Relaxed point defects in CuGaS2 (I-42d)

Each is one defect in a periodic cell, named by the atoms that it adds and removes. Nearby atoms may have rearranged, and its site needn't be the most stable one. Unless it was free, the lattice is the bulk crystal's, which may come from another functional.

One interstitial H atom (Cu12Ga12HS24, charge +1), loosely relaxed in r2SCAN+rVV10:
49
Lattice="2.6491 -7.9474 -5.2362 2.6491 7.9474 -5.2362 7.9474 -2.6491 5.2362" pbc="T T T"
Cu 5.316 -2.662 -7.868
Ga 8.062 -0.1 -7.764
Cu 4.906 2.998 -7.471
S 3.986 -3.963 -6.554
S 6.641 -1.367 -6.543
S 3.978 1.25 -6.526
Ga 5.417 -5.221 -5.337
Cu 2.698 2.657 -5.266
Cu 7.986 -2.663 -5.224
Cu 2.69 -2.63 -5.245
Ga 5.354 -0.025 -5.214
S 4.137 -6.759 -4.051
S 6.66 -3.978 -3.914
S 11.943 -3.989 -3.935
S 3.993 -1.324 -3.925
S 9.295 -1.327 -3.925
S 6.668 1.32 -3.934
S 3.998 3.968 -3.93
H 3.543 -5.882 -3.19
Cu 7.979 -5.318 -2.625
Ga 10.595 -2.688 -2.64
Ga 5.321 -2.636 -2.629
Cu 2.662 0.012 -2.635
Cu 7.975 -0.003 -2.614
Ga 5.349 2.651 -2.635
S 9.296 -9.27 -1.318
S 6.656 -6.614 -1.302
S 4.01 -3.963 -1.282
S 9.283 -3.994 -1.315
S 1.353 -1.304 -1.313
S 6.645 -1.32 -1.319
S 4.018 1.313 -1.339
S 9.303 1.323 -1.325
S 6.653 3.977 -1.313
Ga 7.971 -7.963 0.002
Cu 5.336 -5.305 0.01
Ga 2.656 -2.628 0.019
Ga 7.975 -2.644 -0.015
Cu 5.333 0.007 -0.012
Ga 7.97 2.636 -0.016
Cu 10.578 5.279 -0.018
S 9.27 -6.572 1.28
S 6.634 -3.953 1.296
S 4.027 -1.331 1.299
S 9.305 -1.314 1.288
S 6.647 1.32 1.299
Ga 7.94 -5.256 2.617
Cu 5.327 -2.652 2.628
Ga 7.973 -0.007 2.599

One interstitial H atom (Cu12Ga12HS24, charge -1), loosely relaxed in r2SCAN+rVV10:
49
Lattice="2.6491 -7.9474 -5.2362 2.6491 7.9474 -5.2362 7.9474 -2.6491 5.2362" pbc="T T T"
Cu 5.322 -2.612 -7.822
Ga 7.96 -0.009 -7.849
S 4.024 1.307 -6.561
S 3.99 -3.907 -6.468
S 6.679 -1.342 -6.509
Cu 8.037 -2.713 -5.26
Cu 2.7 2.603 -5.261
Ga 5.294 -5.277 -5.229
Cu 2.638 -2.603 -5.206
Ga 5.326 -0.013 -5.235
Cu 7.919 2.661 -5.204
Ga 5.264 5.276 -5.218
S 9.312 -1.327 -3.963
S 3.993 -6.63 -3.93
S 6.607 -3.927 -3.93
S 11.977 -3.899 -3.924
S 3.968 -1.295 -3.91
S 6.614 1.321 -3.907
S 3.978 3.944 -3.893
Cu 7.961 -0.034 -2.658
Cu 2.663 -5.297 -2.637
Cu 7.833 -5.243 -2.558
Ga 5.281 -2.632 -2.612
Ga 10.618 -2.641 -2.634
Cu 2.615 -0.017 -2.594
Ga 5.351 2.677 -2.552
Cu 7.98 5.299 -2.539
S 9.37 -9.16 -1.428
S 9.324 1.258 -1.386
S 6.587 -6.626 -1.264
S 3.964 -3.972 -1.308
S 9.271 -3.972 -1.335
S 1.304 -1.338 -1.297
S 6.617 -1.312 -1.314
S 3.932 1.344 -1.332
S 6.752 3.876 -1.232
Cu 10.571 -10.512 -0.063
Ga 8.011 -7.974 -0.065
Ga 7.946 -2.66 -0.017
Cu 5.195 -0.056 -0.042
Ga 8.09 2.397 0.231
S 9.285 -6.619 1.291
S 6.618 -3.967 1.305
S 3.959 -1.38 1.336
S 9.294 -1.385 1.266
S 6.333 1.342 1.306
H 8.979 1.329 1.297
Ga 8.082 0.266 2.363
Ga 7.943 -5.311 2.594
